Relaxed structures: I4/mmm In(101) on P63/mmc Cd(10-10)

7 cells of In(101) on 4 of Cd(10-10), with [10-1] along [1-210]; the film is strained by +3.4% and −4.1% in the plane and +1.1% along its normal. The learned potential PET-MAD placed the film on the substrate, for up to three pairs of terminations. DFT then relaxed up to 6 Å on each side of the interface, with the rest of the substrate held and the rest of the film rigid, and the same atoms of each slab alone.

The interface (Cd40In35), relaxed in r2SCAN+rVV10:
75
Lattice="-5.9618 0 0 -2.9809 -11.0972 0 0 0 38.4" pbc="T T F"
Cd -5.953 -6.947 7.044
Cd -2.972 -6.947 7.044
Cd -5.953 -1.399 7.044
Cd -2.972 -1.399 7.044
Cd -7.449 -9.715 7.515
Cd -4.468 -9.715 7.515
Cd -4.468 -4.167 7.515
Cd -1.487 -4.167 7.515
Cd -7.452 -6.936 9.676
Cd -4.471 -6.936 9.676
Cd -4.471 -1.388 9.676
Cd -1.49 -1.388 9.676
Cd -5.963 -9.706 10.33
Cd -2.982 -9.706 10.33
Cd -5.963 -4.158 10.33
Cd -2.982 -4.158 10.33
Cd -5.962 -6.936 12.204
Cd -2.981 -6.936 12.204
Cd -5.962 -1.387 12.204
Cd -2.981 -1.387 12.204
Cd -7.452 -9.71 13.065
Cd -4.471 -9.71 13.065
Cd -4.471 -4.162 13.065
Cd -1.49 -4.162 13.065
Cd -4.473 -6.962 14.844
Cd -7.463 -6.919 14.844
Cd -4.478 -1.403 14.845
Cd -1.48 -1.39 14.841
Cd -5.958 -9.701 15.608
Cd -2.977 -9.736 15.596
Cd -5.959 -4.179 15.608
Cd -2.977 -4.178 15.611
Cd -2.977 -1.465 17.426
Cd -2.992 -7.083 17.508
Cd -5.989 -6.979 17.476
Cd -5.923 -1.445 17.577
Cd -4.457 -9.879 18.168
Cd -7.425 -9.771 18.171
Cd -4.45 -4.398 18.167
Cd -1.479 -4.099 18.175
In -2.798 -1.612 20.429
In -2.825 -7.954 20.499
In -5.797 -6.363 20.468
In -5.801 -0.056 20.637
In -5.77 -3.144 20.669
In -5.825 -9.499 20.816
In -2.814 -4.835 20.779
In -3.919 -9.535 23.347
In -7.02 -7.933 23.406
In -4.044 -6.393 23.417
In -6.89 -4.783 23.352
In -3.938 -3.191 23.355
In -1.045 -1.615 23.418
In -3.983 -0.053 23.392
In -8.383 -9.555 26.108
In -5.403 -7.97 26.108
In -2.422 -6.384 26.108
In -5.403 -4.799 26.108
In -2.422 -3.214 26.108
In -5.403 -1.629 26.108
In -2.422 -0.043 26.108
In -6.592 -9.562 28.763
In -3.611 -7.976 28.763
In -6.591 -6.391 28.763
In -3.611 -4.806 28.763
In -6.591 -3.22 28.763
In -3.611 -1.635 28.763
In -0.63 -0.05 28.763
In -4.843 -9.546 31.48
In -7.824 -7.96 31.48
In -4.843 -6.375 31.48
In -1.862 -4.79 31.48
In -4.843 -3.205 31.48
In -1.862 -1.619 31.48
In -4.843 -0.034 31.48

The strained slab of I4/mmm In(101) alone (In35), relaxed in r2SCAN+rVV10:
35
Lattice="-5.9618 0 0 -2.9809 -11.0972 0 0 0 24" pbc="T T F"
In -5.927 -9.559 6.608
In -2.945 -7.973 6.609
In -5.926 -6.389 6.609
In -2.946 -4.803 6.608
In -5.928 -3.218 6.609
In -2.946 -1.632 6.605
In -5.926 -0.047 6.605
In -4.166 -9.562 9.36
In -7.149 -7.978 9.361
In -4.17 -6.391 9.362
In -7.15 -4.807 9.361
In -4.166 -3.222 9.36
In -1.185 -1.635 9.36
In -4.165 -0.052 9.36
In -8.38 -9.551 12.002
In -5.399 -7.966 12.002
In -2.418 -6.38 12.002
In -5.399 -4.795 12.002
In -2.418 -3.21 12.002
In -5.399 -1.625 12.002
In -2.418 -0.039 12.002
In -6.588 -9.558 14.658
In -3.607 -7.972 14.658
In -6.588 -6.387 14.658
In -3.607 -4.802 14.658
In -6.588 -3.217 14.658
In -3.607 -1.631 14.658
In -0.626 -0.046 14.658
In -4.839 -9.542 17.375
In -7.82 -7.957 17.375
In -4.839 -6.371 17.375
In -1.858 -4.786 17.375
In -4.839 -3.201 17.375
In -1.858 -1.615 17.375
In -4.839 -0.03 17.375
